Relaxed structures: Cmce Bi2TeO6(110) on Fm-3m BaO(100)

2 cells of Bi2TeO6(110) on 6 of BaO(100), with [001] along [001]; the film is strained by +2.7% and −4.6% in the plane and +0.5% along its normal. The learned potential PET-MAD placed the film on the substrate, for up to three pairs of terminations. DFT then relaxed up to 6 Å on each side of the interface, with the rest of the substrate held and the rest of the film rigid, and the same atoms of each slab alone.

The strained slab of Cmce Bi2TeO6(110) alone (32 Bi, 96 O and 16 Te atoms), relaxed in r2SCAN+rVV10:
144
Lattice="3.9007 3.9007 0 -11.702 11.702 0 0 0 34.56" pbc="T T F"
Bi -1.246 8.561 6.769
Bi -7.086 14.426 6.772
O 2.414 3.076 7.225
O -3.44 8.918 7.24
O 1.107 5.734 7.521
O -4.747 11.578 7.522
O 0.317 0.828 7.692
O -5.537 6.68 7.667
O -3.518 4.894 8.115
O -9.35 10.751 8.115
Te 2.395 4.697 8.228
O -1.529 7.044 8.174
Te -3.451 10.551 8.227
O -7.37 12.914 8.178
Bi -3.493 6.834 9.218
Bi -9.335 12.687 9.223
O -0.966 2.186 9.52
O -6.793 8.06 9.492
Bi 0.148 7.122 9.62
Bi -5.691 12.979 9.619
O 1.669 3.667 9.672
O -4.161 9.538 9.691
O -0.885 4.768 10.321
O -6.73 10.625 10.327
O -3.829 5.189 10.796
O -1.88 7.193 10.819
O -9.677 11.042 10.796
O -7.723 13.044 10.822
Te 0.031 3.266 10.863
Te -5.817 9.12 10.862
O 1.036 1.804 11.39
O -4.816 7.654 11.387
Bi -1.98 9.271 11.878
Bi -7.828 15.124 11.878
O -1.416 2.888 12.098
O -7.275 8.726 12.083
O 1.083 4.266 12.208
O -4.777 10.105 12.224
Bi -2.204 5.659 12.389
Bi -8.048 11.512 12.391
O -0.01 6.757 12.899
O -5.861 12.608 12.899
O -4.373 5.717 13.429
Te 1.458 5.747 13.433
O -2.466 7.724 13.437
O -10.224 11.568 13.429
Te -4.393 11.598 13.433
O -8.317 13.575 13.437
O 2.927 4.734 13.963
O -2.924 10.585 13.963
Bi 1.274 1.934 14.363
Bi -4.578 7.785 14.363
O -2.072 3.388 14.625
O -7.924 9.239 14.625
O 0.462 4.718 14.79
O -5.389 10.569 14.79
Bi -0.945 8.079 15.07
Bi -6.796 13.93 15.07
O -2.002 5.894 15.509
O -7.853 11.745 15.509
Te -1.052 4.355 15.997
O -4.92 6.281 16
O -3.035 8.28 15.993
Te -6.903 10.206 15.997
O -10.771 12.132 16
O -8.886 14.131 15.993
O -0.099 2.816 16.484
O -5.949 8.667 16.484
Bi 2.733 4.532 16.926
Bi -3.118 10.383 16.926
O -2.565 3.99 17.199
O -8.416 9.841 17.199
O -0.025 5.32 17.369
O -5.876 11.171 17.369
Bi -3.384 6.775 17.631
Bi -9.235 12.626 17.631
O -1.129 7.876 18.026
O -6.98 13.727 18.026
O 0.359 0.985 18.557
O 2.266 2.992 18.565
O -5.492 6.836 18.557
Te 0.339 6.866 18.56
O -3.585 8.843 18.565
Te -5.512 12.717 18.56
O 1.808 5.852 19.09
O -4.043 11.703 19.09
Bi 0.155 3.053 19.491
Bi -5.696 8.904 19.491
O -3.191 4.507 19.753
O -9.042 10.358 19.753
O -0.657 5.837 19.917
O -6.508 11.688 19.917
Bi -2.064 9.198 20.198
Bi -7.915 15.049 20.198
O -3.121 7.013 20.637
O -8.972 12.864 20.637
O -0.188 1.549 21.128
O 1.697 3.548 21.12
Te -2.17 5.474 21.125
O -6.039 7.4 21.128
O -4.154 9.399 21.12
Te -8.021 11.325 21.125
O -1.217 3.935 21.611
O -7.068 9.786 21.611
Bi 1.656 5.722 22.151
Bi -4.195 11.573 22.151
O -3.709 5.096 22.308
O -9.56 10.947 22.308
O -1.107 6.415 22.521
O -6.958 12.266 22.521
Bi 1.36 2.047 22.695
Bi -4.491 7.898 22.695
O -2.237 8.908 23.21
O -8.088 14.759 23.21
O -0.724 2.139 23.739
Te -0.738 7.933 23.713
O -6.575 7.99 23.739
Te -6.589 13.784 23.713
O 1.179 4.082 23.785
O -4.672 9.933 23.785
O -3.091 3.164 24.219
O -8.942 9.015 24.219
Bi -0.779 4.179 24.948
O -4.229 5.702 24.882
Bi -6.63 10.03 24.948
O -10.079 11.553 24.882
O -1.731 6.925 25.111
O -7.583 12.775 25.111
Bi 2.819 4.446 25.351
Bi -3.032 10.297 25.351
O -0.825 2.505 26.385
Te -3.212 6.406 26.35
O -6.676 8.356 26.385
Te -9.063 12.257 26.35
O 0.889 4.46 26.471
O -4.962 10.311 26.471
O -3.191 8.252 26.835
O -9.042 14.103 26.835
O -2.189 5.102 27.067
O -8.04 10.953 27.067
O -4.835 6.425 27.377
O -10.685 12.276 27.377
Bi 0.678 2.8 27.8
Bi -5.173 8.652 27.8
